Relaxed crystal structures

Ca2SiO4 (P21/c), relaxed in r2SCAN:
{"group": "P2_1/c", "cell": {"a": 8.33, "b": 9.647, "c": 9.95, "beta": 96.92}, "sites": [["Ca", "4e", 0.1227, 0.0495, 0.2904], ["Ca", "4e", 0.1716, 0.0786, 0.928], ["Ca", "4e", 0.3217, 0.0752, 0.5956], ["Ca", "4e", 0.3989, 0.7171, 0.5636], ["Si", "4e", 0.0199, 0.7042, 0.9299], ["Si", "4e", 0.4523, 0.069, 0.1938], ["O", "4e", 0.0655, 0.1218, 0.7043], ["O", "4e", 0.04, 0.6307, 0.4019], ["O", "4e", 0.1146, 0.1932, 0.4629], ["O", "4e", 0.1908, 0.6273, -0.0167], ["O", "4e", 0.2868, -0.0129, 0.1336], ["O", "4e", 0.401, 0.0366, 0.83], ["O", "4e", 0.4505, 0.0904, 0.3578], ["O", "4e", 0.4636, 0.2167, 0.1179]]}

CaB2O4 (I422), relaxed in r2SCAN:
{"group": "I422", "cell": {"a": 5.612, "c": 5.44}, "sites": [["Ca", "2a", 0, 0, 0], ["B", "4d", 0, 0.5, 0.25], ["O", "8j", 0.1586, 0.6586, 0.25]]}

Ca2MgHg3O6 (P63/mcm), relaxed in r2SCAN:
{"group": "P6_3/mcm", "cell": {"a": 5.984, "c": 12.285}, "sites": [["Mg", "2b", 0, 0, 0], ["Ca", "4d", "1/3", "2/3", 0], ["Hg", "6g", 0.3127, 0, 0.25], ["O", "12k", 0.3078, 0, 0.0897]]}

Ca2Hg3CdO6 (P63/mcm), relaxed in r2SCAN:
{"group": "P6_3/mcm", "cell": {"a": 6.133, "c": 12.494}, "sites": [["Cd", "2b", 0, 0, 0], ["Ca", "4d", "1/3", "2/3", 0], ["Hg", "6g", 0.3278, 0, 0.25], ["O", "12k", 0.3304, 0, 0.0925]]}

CaHg2O2 (P63/mmc), relaxed in r2SCAN:
{"group": "P6_3/mmc", "cell": {"a": 3.567, "c": 17.775}, "sites": [["Ca", "2a", 0, 0, 0], ["Hg", "4f", "1/3", "2/3", 0.1776], ["O", "4f", "1/3", "2/3", 0.065]]}

CaHg2O2 (C2/m), relaxed in r2SCAN:
{"group": "C2/m", "cell": {"a": 6.125, "b": 3.571, "c": 17.703, "beta": 103.36}, "sites": [["Ca", "2a", 0, 0, 0], ["Ca", "2c", 0, 0, 0.5], ["Hg", "4i", 0.3672, 0, 0.1802], ["Hg", "4i", 0.3274, 0, 0.322], ["O", "4i", 0.3852, 0, 0.0682], ["O", "4i", 0.2848, 0, 0.4316]]}

CaHg2O2 (Cmc21), relaxed in r2SCAN:
{"group": "Cmc2_1", "cell": {"a": 3.571, "b": 6.121, "c": 17.197}, "sites": [["Ca", "4a", 0, 0.1728, 0], ["O", "4a", 0, 0.5112, 0.0682], ["Hg", "4a", 0, 0.4168, 0.1803], ["Hg", "4a", 0, 0.279, 0.322], ["O", "4a", 0, 0.1589, 0.4312]]}

Ca2Hg3CdO6 (C2/m), relaxed in r2SCAN:
{"group": "C2/m", "cell": {"a": 6.131, "b": 10.619, "c": 6.565, "beta": 107.87}, "sites": [["Cd", "2a", 0, 0, 0], ["Ca", "4g", 0, 0.3332, 0], ["Hg", "2d", 0, 0.5, 0.5], ["Hg", "4h", 0, 0.1638, 0.5], ["O", "4i", 0.3917, 0, 0.185], ["O", "8j", 0.3951, 0.3349, 0.185]]}

Ca2Hg3CdO6 (P-3m1), relaxed in r2SCAN:
{"group": "P-3m1", "cell": {"a": 3.547, "c": 18.68}, "sites": [["Cd", "1a", 0, 0, 0], ["Ca", "2d", "1/3", "2/3", 0.6674], ["Hg", "2d", "1/3", "2/3", 0.1652], ["Hg", "1b", 0, 0, 0.5], ["O", "2d", "1/3", "2/3", 0.0595], ["O", "2d", "1/3", "2/3", 0.2704], ["O", "2c", 0, 0, 0.3948]]}
